Relaxed structures: I4/mmm NbPd3(001) on C2/c Bi2Se3O10(100)

4 cells of NbPd3(001) on 1 of Bi2Se3O10(100), with [010] along [010]; the film is strained by +3.0% and −4.8% in the plane and +1.4% along its normal. The learned potential PET-MAD placed the film on the substrate, for up to three pairs of terminations. DFT then relaxed up to 6 Å on each side of the interface, with the rest of the substrate held and the rest of the film rigid, and the same atoms of each slab alone.

The interface (12 Bi, 12 Nb, 60 O, 36 Pd and 18 Se atoms), relaxed in r2SCAN+rVV10:
138
Lattice="7.4169 0 0 0 8.0286 0 0 0 48" pbc="T T F"
O 2.731 4.581 6.916
O 4.825 6.294 7.439
Se 4.048 4.921 7.772
O 5.055 3.587 7.987
O 6.053 1.399 9.204
Se 0.421 3.93 9.327
Se 6.616 7.856 9.368
O 3.583 4.991 9.452
O 0.79 5.569 9.583
Bi 4.644 2.897 10.168
O 1.562 3.025 10.209
Bi 2.533 6.809 10.27
O 5.446 7.113 10.38
O 6.557 3.883 10.542
O 0.48 0.028 10.573
O 2.877 0.779 11.836
O 4.517 4.747 12.015
O 5.398 1.629 12.084
O 2.052 5.735 12.059
Bi 0.954 1.98 12.155
Bi 6.289 6.097 12.221
O 2.705 3.248 12.836
Se 4.204 0.907 13.024
O 4.59 7.267 13.025
Se 3.153 4.854 13.073
O 0.087 3.872 13.493
O 7.329 7.886 13.493
O 1.726 1.313 14.607
O 5.691 5.327 14.607
Se 6.581 3.958 14.866
Se 0.836 7.972 14.866
O 5.691 2.588 15.125
O 1.726 6.603 15.125
O 7.329 0.029 16.238
O 0.087 4.043 16.238
O 4.645 0.603 16.711
Se 3.155 2.959 16.654
O 2.772 4.617 16.711
Se 4.262 6.973 16.654
Bi 6.337 1.843 17.519
Bi 1.079 5.857 17.519
O 1.956 2.198 17.615
O 5.461 6.212 17.615
O 4.435 3.033 17.869
O 2.982 7.047 17.869
O 6.691 3.907 19.13
O 0.726 7.921 19.13
O 5.665 0.728 19.384
O 1.752 4.742 19.384
Bi 2.629 1.083 19.479
Bi 4.788 5.097 19.479
O 0.937 2.323 20.288
Se 0.554 3.981 20.344
O 6.48 6.337 20.288
Se 6.863 7.996 20.344
O 3.621 2.897 20.76
O 3.796 6.911 20.76
O 1.982 0.337 21.874
O 5.434 4.352 21.874
Se 4.545 2.982 22.133
Se 2.872 6.997 22.133
O 5.434 1.613 22.392
O 1.982 5.627 22.392
O 3.621 3.068 23.505
O 3.796 7.082 23.505
Se 0.656 2.095 23.933
Se 7.025 6.074 23.959
O 6.561 7.726 23.983
O 1.036 3.676 24.507
Bi 4.869 0.778 24.824
O 1.637 1.077 24.844
O 6.599 2.216 24.893
Bi 2.899 5.069 24.866
O 5.828 5.302 24.855
O 0.895 6.168 25.171
O 3.417 6.902 26.349
O 4.741 3.215 26.413
Bi 6.97 3.879 26.499
O 5.798 7.755 26.77
Bi 1.181 0.346 26.937
O 2.357 4.134 26.853
O 3.104 1.482 27.233
O 0.432 2.181 27.329
Se 3.498 3.117 27.611
Se 4.453 7.21 27.702
O 4.84 5.638 28.31
Se 6.071 2.066 29.307
O 1.267 0.126 29.628
O 2.747 5.857 29.95
O 6.699 6.094 29.927
Nb 4.69 5.769 30.515
Pd 2.38 3.799 30.726
Pd 6.895 3.999 30.726
Pd 3.229 0.161 30.817
Nb 0.866 1.646 30.79
Nb 1 6.351 30.786
Pd 5.967 0.057 30.854
Nb 4.553 2.3 31.238
Pd 0.839 0.081 32.923
Pd 2.598 2.103 32.936
Pd 6.486 2.153 32.938
Pd 4.551 4.207 32.915
Pd 6.406 6.126 32.899
Pd 2.743 6.174 32.95
Pd 0.891 4.195 33.047
Pd 4.568 0.137 33.119
Pd 4.549 2.201 34.922
Nb 2.706 0.125 34.993
Nb 6.426 0.146 34.995
Pd 0.859 2.131 34.984
Nb 2.713 4.174 34.992
Nb 6.432 4.163 34.957
Pd 4.583 6.142 34.98
Pd 0.848 6.187 34.952
Pd 0.862 0.14 36.972
Pd 4.57 0.14 36.972
Pd 2.716 2.146 37
Pd 6.424 2.146 37
Pd 0.862 4.154 36.972
Pd 4.57 4.154 36.972
Pd 2.716 6.161 37
Pd 6.424 6.161 37
Pd 2.714 0.14 39.014
Pd 6.422 0.14 39.014
Nb 0.863 2.149 39.031
Nb 4.571 2.149 39.031
Pd 2.714 4.154 39.014
Pd 6.422 4.154 39.014
Nb 0.863 6.163 39.031
Nb 4.571 6.163 39.031
Pd 0.861 0.14 40.919
Pd 4.57 0.14 40.919
Pd 2.715 2.147 40.908
Pd 6.424 2.147 40.908
Pd 0.861 4.155 40.919
Pd 4.57 4.155 40.919
Pd 2.715 6.161 40.908
Pd 6.424 6.161 40.908

The strained slab of I4/mmm NbPd3(001) alone (12 Nb and 36 Pd atoms), relaxed in r2SCAN+rVV10:
48
Lattice="7.4169 0 0 0 8.0286 0 0 0 23.04" pbc="T T F"
Pd 2.695 4.007 6.503
Pd 6.405 4.007 6.503
Pd 2.696 8.022 6.502
Pd 6.404 8.022 6.502
Nb 0.843 1.998 6.577
Nb 4.551 2.001 6.577
Nb 0.843 6.015 6.577
Nb 4.551 6.013 6.577
Pd 2.696 2 8.515
Pd 6.405 2 8.516
Pd 2.697 6.014 8.515
Pd 6.405 6.014 8.516
Pd 0.842 4.007 8.554
Pd 4.551 4.007 8.553
Pd 0.842 8.021 8.553
Pd 4.551 8.021 8.554
Pd 0.842 2 10.581
Pd 4.551 2 10.581
Nb 2.697 4.007 10.596
Nb 6.405 4.007 10.596
Pd 0.842 6.014 10.581
Pd 4.551 6.014 10.581
Nb 2.697 8.021 10.596
Nb 6.405 8.021 10.596
Pd 2.697 1.999 12.604
Pd 6.405 1.999 12.604
Pd 0.843 4.007 12.575
Pd 4.551 4.007 12.575
Pd 2.697 6.013 12.604
Pd 6.405 6.013 12.604
Pd 0.843 8.021 12.575
Pd 4.551 8.021 12.575
Nb 0.844 2.001 14.634
Nb 4.552 2.001 14.634
Pd 2.695 4.007 14.617
Pd 6.403 4.007 14.617
Nb 0.844 6.016 14.634
Nb 4.552 6.016 14.634
Pd 2.695 8.021 14.617
Pd 6.403 8.021 14.617
Pd 2.696 2 16.511
Pd 6.405 2 16.511
Pd 0.843 4.007 16.522
Pd 4.551 4.007 16.522
Pd 2.696 6.014 16.511
Pd 6.405 6.014 16.511
Pd 0.843 8.022 16.522
Pd 4.551 8.022 16.522
